Relaxed structures from a DFT study of Sn substituting for Al at the Σ5 (310)[001] symmetric tilt grain boundary in CsCl-type NiAl

They can include metastable forms and reference structures, such as a clean host or a free molecule. Learned potentials proposed many of the starting structures, and made any amorphous part.

A slab (Al83Ni84Sn, net moment 1.3 μB), relaxed in r2SCAN with the first 24 atoms held:
168
Lattice="8.5913 0 0 0 9.056 0 0 0 38.56" pbc="T T F"
Al 1.433 8.987 15.665
Al 4.297 8.987 15.665
Al 7.16 8.987 15.665
Al 1.433 2.622 16.239
Al 4.297 2.622 16.239
Al 7.16 2.622 16.239
Ni 0.001 7.125 16.329
Ni 2.865 7.125 16.329
Ni 5.728 7.125 16.329
Ni 0.001 0.925 17.533
Ni 2.865 0.925 17.533
Ni 5.728 0.925 17.533
Al 1.433 5.325 17.505
Al 4.297 5.325 17.505
Al 7.16 5.325 17.505
Ni 0.001 7.131 18.692
Ni 2.865 7.131 18.692
Ni 5.728 7.131 18.692
Al 1.433 2.632 18.786
Al 4.297 2.632 18.786
Al 7.16 2.632 18.786
Al 1.433 8.985 19.389
Al 4.297 8.985 19.389
Al 7.16 8.985 19.389
Al 1.434 8.825 6.5
Al 4.298 8.825 6.5
Al 7.162 8.825 6.5
Ni 0.001 4.575 6.643
Ni 2.865 4.575 6.643
Ni 5.729 4.574 6.643
Al 1.434 2.725 7.248
Al 4.297 2.725 7.248
Al 7.161 2.725 7.248
Ni 0.002 7.136 7.399
Ni 2.866 7.136 7.399
Ni 5.73 7.136 7.399
Ni 0.002 0.877 8.125
Ni 2.866 0.877 8.125
Ni 5.729 0.877 8.125
Al 1.434 5.374 8.338
Al 4.297 5.374 8.338
Al 7.161 5.374 8.338
Ni 0.002 3.506 9.208
Ni 2.866 3.506 9.208
Ni 5.729 3.506 9.208
Al 1.434 8.079 9.167
Al 4.298 8.079 9.167
Al 7.162 8.079 9.167
Al 1.434 1.692 10.019
Al 4.298 1.692 10.019
Al 7.162 1.692 10.019
Ni 0.002 6.283 10.15
Ni 2.865 6.283 10.15
Ni 5.729 6.283 10.15
Al 1.434 4.437 10.986
Al 4.298 4.437 10.986
Al 7.161 4.437 10.986
Ni 0.002 8.957 10.995
Ni 2.866 8.957 10.995
Ni 5.729 8.957 10.995
Ni 0.002 2.599 11.844
Ni 2.866 2.599 11.844
Ni 5.73 2.599 11.844
Al 1.433 7.179 11.936
Al 4.297 7.179 11.936
Al 7.161 7.179 11.936
Al 1.433 0.805 12.777
Al 4.297 0.805 12.777
Al 7.161 0.805 12.777
Ni 0.002 5.354 12.795
Ni 2.865 5.354 12.795
Ni 5.729 5.354 12.795
Al 1.434 3.539 13.663
Al 4.298 3.539 13.663
Al 7.161 3.539 13.663
Ni 0.002 8.096 13.777
Ni 2.866 8.096 13.777
Ni 5.729 8.096 13.777
Ni 0.001 1.692 14.533
Ni 2.865 1.692 14.533
Ni 5.729 1.692 14.533
Al 1.433 6.258 14.605
Al 4.297 6.258 14.604
Al 7.161 6.258 14.605
Ni 0.001 4.485 15.504
Ni 2.865 4.485 15.504
Ni 5.729 4.486 15.504
Ni 0.001 4.507 19.498
Ni 2.866 4.507 19.498
Ni 5.729 4.506 19.5
Al 1.433 6.27 20.427
Al 4.298 6.27 20.428
Al 7.16 6.27 20.427
Ni 0.001 1.699 20.488
Ni 2.865 1.699 20.488
Ni 5.729 1.698 20.486
Al 1.434 3.563 21.346
Al 4.297 3.562 21.346
Al 7.161 3.562 21.346
Ni 0.001 8.09 21.275
Ni 2.866 8.091 21.275
Ni 5.729 8.091 21.276
Ni 0.002 5.371 22.233
Ni 2.867 5.371 22.233
Ni 5.729 5.369 22.237
Al 1.433 0.814 22.254
Al 4.298 0.815 22.254
Al 7.161 0.815 22.254
Al 1.434 7.18 23.129
Al 4.299 7.181 23.131
Al 7.161 7.18 23.131
Ni 0.002 2.645 23.15
Ni 2.867 2.645 23.151
Ni 5.73 2.646 23.151
Al 1.435 4.465 24.048
Al 4.298 4.464 24.052
Al 7.162 4.464 24.052
Ni 0.002 8.975 24.057
Ni 2.867 8.975 24.057
Ni 5.731 8.98 24.058
Al 1.435 1.743 24.945
Al 4.298 1.744 24.947
Al 7.163 1.744 24.947
Ni 0.003 6.268 24.961
Ni 2.866 6.269 24.962
Ni 5.731 6.267 24.963
Ni 0.005 3.555 25.852
Ni 2.865 3.555 25.852
Ni 5.731 3.557 25.863
Al 1.435 8.074 25.86
Al 4.3 8.075 25.861
Al 7.162 8.075 25.861
Ni 0.007 0.858 26.747
Ni 2.863 0.858 26.747
Ni 5.731 0.863 26.746
Al 1.435 5.348 26.789
Al 4.295 5.352 26.794
Al 7.168 5.352 26.794
Al 1.436 2.672 27.675
Al 4.285 2.673 27.671
Al 7.178 2.673 27.671
Ni 5.732 7.149 27.657
Ni 0.011 7.151 27.664
Ni 2.861 7.15 27.665
Al 1.436 8.992 28.527
Al 4.294 8.985 28.519
Al 7.169 8.985 28.519
Ni 0.015 4.465 28.669
Ni 2.857 4.465 28.669
Ni 5.732 4.467 28.659
Ni 0.018 1.724 29.426
Ni 2.854 1.724 29.425
Ni 5.732 1.73 29.378
Al 1.436 6.275 29.551
Al 4.298 6.292 29.553
Al 7.165 6.292 29.554
Ni 0.014 8.118 30.233
Ni 2.859 8.118 30.233
Ni 5.731 8.121 30.214
Al 4.309 3.527 30.42
Al 7.154 3.527 30.421
Al 1.436 3.496 30.474
Al 4.343 0.713 31.262
Al 7.122 0.713 31.262
Sn 1.436 0.508 31.793
Ni 2.983 2.494 32.033
Ni 5.732 2.484 32.029
Ni 8.48 2.494 32.034

A slab (Al83Ni84Sn, net moment 1.6 μB), relaxed in r2SCAN with the first 24 atoms held:
168
Lattice="8.5913 0 0 0 9.056 0 0 0 38.56" pbc="T T F"
Al 1.433 8.987 15.665
Al 4.297 8.987 15.665
Al 7.16 8.987 15.665
Al 1.433 2.622 16.239
Al 4.297 2.622 16.239
Al 7.16 2.622 16.239
Ni 0.001 7.125 16.329
Ni 2.865 7.125 16.329
Ni 5.728 7.125 16.329
Ni 0.001 0.925 17.533
Ni 2.865 0.925 17.533
Ni 5.728 0.925 17.533
Al 1.433 5.325 17.505
Al 4.297 5.325 17.505
Al 7.16 5.325 17.505
Ni 0.001 7.131 18.692
Ni 2.865 7.131 18.692
Ni 5.728 7.131 18.692
Al 1.433 2.632 18.786
Al 4.297 2.632 18.786
Al 7.16 2.632 18.786
Al 1.433 8.985 19.389
Al 4.297 8.985 19.389
Al 7.16 8.985 19.389
Al 1.435 8.774 6.469
Al 4.309 8.811 6.492
Al 7.151 8.81 6.492
Ni 2.982 4.647 6.624
Ni 5.729 4.613 6.65
Ni 8.476 4.646 6.624
Sn 1.434 2.646 6.764
Al 4.341 2.747 7.281
Al 7.118 2.747 7.281
Ni 2.884 7.136 7.395
Ni 5.73 7.125 7.403
Ni 8.576 7.136 7.396
Ni 2.894 0.853 8.145
Ni 5.73 0.882 8.105
Ni 8.565 0.852 8.145
Al 1.434 5.368 8.304
Al 4.304 5.38 8.377
Al 7.155 5.38 8.377
Ni 0.023 3.491 9.178
Ni 2.845 3.491 9.179
Ni 5.73 3.519 9.242
Al 1.435 8.078 9.154
Al 4.306 8.08 9.171
Al 7.154 8.08 9.171
Al 1.434 1.687 10.01
Al 4.303 1.695 10.021
Al 7.157 1.695 10.021
Ni 0.014 6.293 10.15
Ni 2.853 6.293 10.15
Ni 5.73 6.279 10.171
Al 1.434 4.438 10.971
Al 4.279 4.433 10.987
Al 7.18 4.432 10.987
Ni 0.001 8.962 10.987
Ni 2.866 8.962 10.987
Ni 5.729 8.955 11.002
Ni 0.01 2.597 11.835
Ni 2.858 2.597 11.835
Ni 5.729 2.602 11.848
Al 1.434 7.184 11.94
Al 4.293 7.181 11.94
Al 7.165 7.181 11.941
Al 1.433 0.804 12.777
Al 4.296 0.807 12.777
Al 7.162 0.807 12.777
Ni 0.007 5.354 12.795
Ni 2.859 5.354 12.795
Ni 5.729 5.351 12.79
Al 1.434 3.538 13.661
Al 4.294 3.539 13.662
Al 7.164 3.539 13.661
Ni 0.001 8.098 13.778
Ni 2.866 8.098 13.778
Ni 5.729 8.097 13.78
Ni 0.002 1.691 14.534
Ni 2.864 1.692 14.534
Ni 5.729 1.696 14.532
Al 1.433 6.259 14.606
Al 4.297 6.257 14.603
Al 7.161 6.257 14.603
Ni 0.001 4.485 15.503
Ni 2.865 4.485 15.503
Ni 5.729 4.486 15.501
Ni 0.002 4.506 19.5
Ni 2.865 4.506 19.499
Ni 5.729 4.507 19.497
Al 1.433 6.271 20.427
Al 4.297 6.27 20.427
Al 7.161 6.27 20.427
Ni 0.001 1.698 20.487
Ni 2.865 1.698 20.487
Ni 5.728 1.699 20.49
Al 1.433 3.562 21.346
Al 4.298 3.563 21.346
Al 7.161 3.563 21.346
Ni 0.001 8.091 21.275
Ni 2.865 8.091 21.275
Ni 5.729 8.091 21.275
Ni 0.002 5.371 22.235
Ni 2.866 5.371 22.235
Ni 5.729 5.371 22.235
Al 1.433 0.814 22.254
Al 4.297 0.814 22.255
Al 7.161 0.814 22.254
Ni 0.002 2.645 23.149
Ni 2.866 2.645 23.149
Ni 5.73 2.645 23.15
Al 1.434 7.181 23.131
Al 4.298 7.181 23.131
Al 7.162 7.181 23.131
Al 1.434 4.464 24.049
Al 4.298 4.464 24.049
Al 7.162 4.464 24.049
Ni 0.003 8.975 24.059
Ni 2.866 8.975 24.059
Ni 5.73 8.975 24.059
Al 1.435 1.743 24.945
Al 4.298 1.743 24.946
Al 7.162 1.743 24.946
Ni 0.003 6.265 24.962
Ni 2.866 6.265 24.962
Ni 5.73 6.265 24.962
Ni 0.003 3.557 25.851
Ni 2.867 3.557 25.851
Ni 5.731 3.556 25.85
Al 1.435 8.072 25.862
Al 4.299 8.072 25.861
Al 7.163 8.072 25.861
Ni 0.003 0.859 26.746
Ni 2.867 0.859 26.746
Ni 5.731 0.859 26.747
Al 1.435 5.348 26.796
Al 4.299 5.348 26.796
Al 7.163 5.348 26.796
Al 1.436 2.677 27.667
Al 4.3 2.678 27.666
Al 7.163 2.677 27.666
Ni 0.004 7.143 27.661
Ni 2.867 7.143 27.662
Ni 5.731 7.143 27.661
Al 1.436 8.983 28.52
Al 4.299 8.983 28.52
Al 7.163 8.983 28.52
Ni 0.004 4.467 28.676
Ni 2.868 4.467 28.676
Ni 5.731 4.467 28.676
Ni 0.004 1.724 29.398
Ni 2.867 1.724 29.398
Ni 5.731 1.724 29.398
Al 1.436 6.289 29.569
Al 4.299 6.289 29.569
Al 7.163 6.289 29.569
Ni 0.004 8.129 30.23
Ni 2.867 8.129 30.23
Ni 5.731 8.129 30.23
Al 1.436 3.507 30.442
Al 4.299 3.507 30.442
Al 7.163 3.507 30.442
Al 1.436 0.708 31.291
Al 4.3 0.707 31.292
Al 7.163 0.707 31.292
Ni 0.004 2.458 32.029
Ni 2.868 2.458 32.029
Ni 5.731 2.458 32.029

A slab (Al83Ni84Sn, net moment 1.2 μB), relaxed in r2SCAN with the first 24 atoms held:
168
Lattice="8.5913 0 0 0 9.056 0 0 0 38.56" pbc="T T F"
Al 1.433 8.987 15.665
Al 4.297 8.987 15.665
Al 7.16 8.987 15.665
Al 1.433 2.622 16.239
Al 4.297 2.622 16.239
Al 7.16 2.622 16.239
Ni 0.001 7.125 16.329
Ni 2.865 7.125 16.329
Ni 5.728 7.125 16.329
Ni 0.001 0.925 17.533
Ni 2.865 0.925 17.533
Ni 5.728 0.925 17.533
Al 1.433 5.325 17.505
Al 4.297 5.325 17.505
Al 7.16 5.325 17.505
Ni 0.001 7.131 18.692
Ni 2.865 7.131 18.692
Ni 5.728 7.131 18.692
Al 1.433 2.632 18.786
Al 4.297 2.632 18.786
Al 7.16 2.632 18.786
Al 1.433 8.985 19.389
Al 4.297 8.985 19.389
Al 7.16 8.985 19.389
Al 1.434 8.825 6.5
Al 4.298 8.825 6.5
Al 7.162 8.825 6.5
Ni 0.002 4.574 6.643
Ni 2.865 4.574 6.643
Ni 5.729 4.574 6.643
Al 1.434 2.725 7.248
Al 4.298 2.725 7.249
Al 7.161 2.725 7.249
Ni 0.002 7.136 7.399
Ni 2.866 7.136 7.399
Ni 5.73 7.136 7.399
Ni 0.002 0.877 8.125
Ni 2.866 0.877 8.125
Ni 5.73 0.877 8.125
Al 1.434 5.374 8.339
Al 4.298 5.374 8.339
Al 7.161 5.374 8.339
Ni 0.002 3.506 9.209
Ni 2.866 3.506 9.209
Ni 5.73 3.506 9.209
Al 1.434 8.079 9.167
Al 4.298 8.079 9.167
Al 7.162 8.079 9.167
Al 1.434 1.692 10.019
Al 4.298 1.692 10.019
Al 7.162 1.692 10.019
Ni 0.002 6.283 10.15
Ni 2.865 6.283 10.15
Ni 5.729 6.283 10.15
Al 1.434 4.437 10.986
Al 4.298 4.437 10.986
Al 7.161 4.437 10.986
Ni 0.002 8.957 10.995
Ni 2.866 8.957 10.995
Ni 5.729 8.957 10.995
Ni 0.002 2.599 11.844
Ni 2.866 2.599 11.844
Ni 5.73 2.599 11.844
Al 1.434 7.179 11.937
Al 4.297 7.179 11.936
Al 7.161 7.179 11.937
Al 1.433 0.805 12.777
Al 4.297 0.805 12.777
Al 7.161 0.805 12.777
Ni 0.002 5.354 12.795
Ni 2.865 5.354 12.795
Ni 5.729 5.354 12.795
Al 1.434 3.539 13.663
Al 4.297 3.539 13.663
Al 7.161 3.539 13.663
Ni 0.002 8.096 13.777
Ni 2.866 8.096 13.777
Ni 5.729 8.096 13.777
Ni 0.001 1.693 14.533
Ni 2.865 1.693 14.533
Ni 5.729 1.693 14.531
Al 1.433 6.258 14.605
Al 4.297 6.258 14.604
Al 7.161 6.258 14.605
Ni 0.001 4.486 15.504
Ni 2.865 4.486 15.504
Ni 5.729 4.486 15.504
Ni 0.002 4.506 19.5
Ni 2.866 4.506 19.5
Ni 5.729 4.506 19.498
Al 1.433 6.269 20.428
Al 4.297 6.269 20.428
Al 7.161 6.269 20.428
Ni 0.001 1.698 20.483
Ni 2.865 1.698 20.484
Ni 5.729 1.699 20.487
Al 1.434 3.562 21.347
Al 4.297 3.562 21.346
Al 7.162 3.562 21.346
Ni 0.002 8.09 21.274
Ni 2.866 8.09 21.274
Ni 5.729 8.09 21.276
Al 1.433 0.816 22.249
Ni 0.002 5.368 22.239
Ni 2.867 5.368 22.24
Ni 5.73 5.368 22.236
Al 4.298 0.815 22.251
Al 7.161 0.815 22.251
Ni 5.73 2.644 23.147
Al 1.434 7.179 23.129
Al 4.298 7.178 23.13
Al 7.161 7.178 23.13
Ni 0.002 2.644 23.15
Ni 2.867 2.644 23.151
Ni 0.004 8.976 24.049
Ni 2.865 8.977 24.048
Al 1.435 4.46 24.054
Al 4.299 4.46 24.054
Al 7.161 4.46 24.054
Ni 5.73 8.976 24.054
Al 1.435 1.743 24.942
Al 4.3 1.742 24.946
Al 7.161 1.742 24.946
Ni 0.004 6.263 24.961
Ni 2.866 6.263 24.961
Ni 5.731 6.265 24.963
Ni 0.003 3.55 25.863
Ni 2.867 3.55 25.863
Ni 5.731 3.552 25.862
Al 1.435 8.074 25.852
Al 4.296 8.074 25.853
Al 7.166 8.075 25.853
Ni 0.011 0.862 26.745
Ni 2.86 0.861 26.745
Ni 5.731 0.85 26.743
Al 1.436 5.343 26.795
Al 4.299 5.346 26.795
Al 7.163 5.346 26.795
Ni 0.007 7.146 27.647
Ni 2.865 7.146 27.646
Ni 5.732 7.156 27.649
Al 1.436 2.673 27.684
Al 4.3 2.661 27.672
Al 7.163 2.661 27.673
Al 1.436 8.997 28.521
Al 4.281 8.987 28.517
Al 7.182 8.987 28.517
Ni 2.888 4.447 28.659
Ni 8.575 4.447 28.659
Ni 5.732 4.461 28.671
Ni 0.025 1.739 29.438
Ni 2.847 1.738 29.438
Ni 5.731 1.688 29.392
Al 1.436 6.32 29.522
Al 4.296 6.286 29.545
Al 7.167 6.286 29.545
Ni 0.021 8.122 30.226
Ni 2.851 8.123 30.226
Ni 5.732 8.1 30.192
Al 4.349 3.478 30.431
Al 7.114 3.478 30.43
Sn 1.436 3.793 30.818
Al 4.324 0.623 31.296
Al 7.14 0.623 31.296
Al 1.436 0.726 31.332
Ni 5.732 2.401 32.048
Ni 3.076 2.385 32.097
Ni 8.387 2.385 32.097
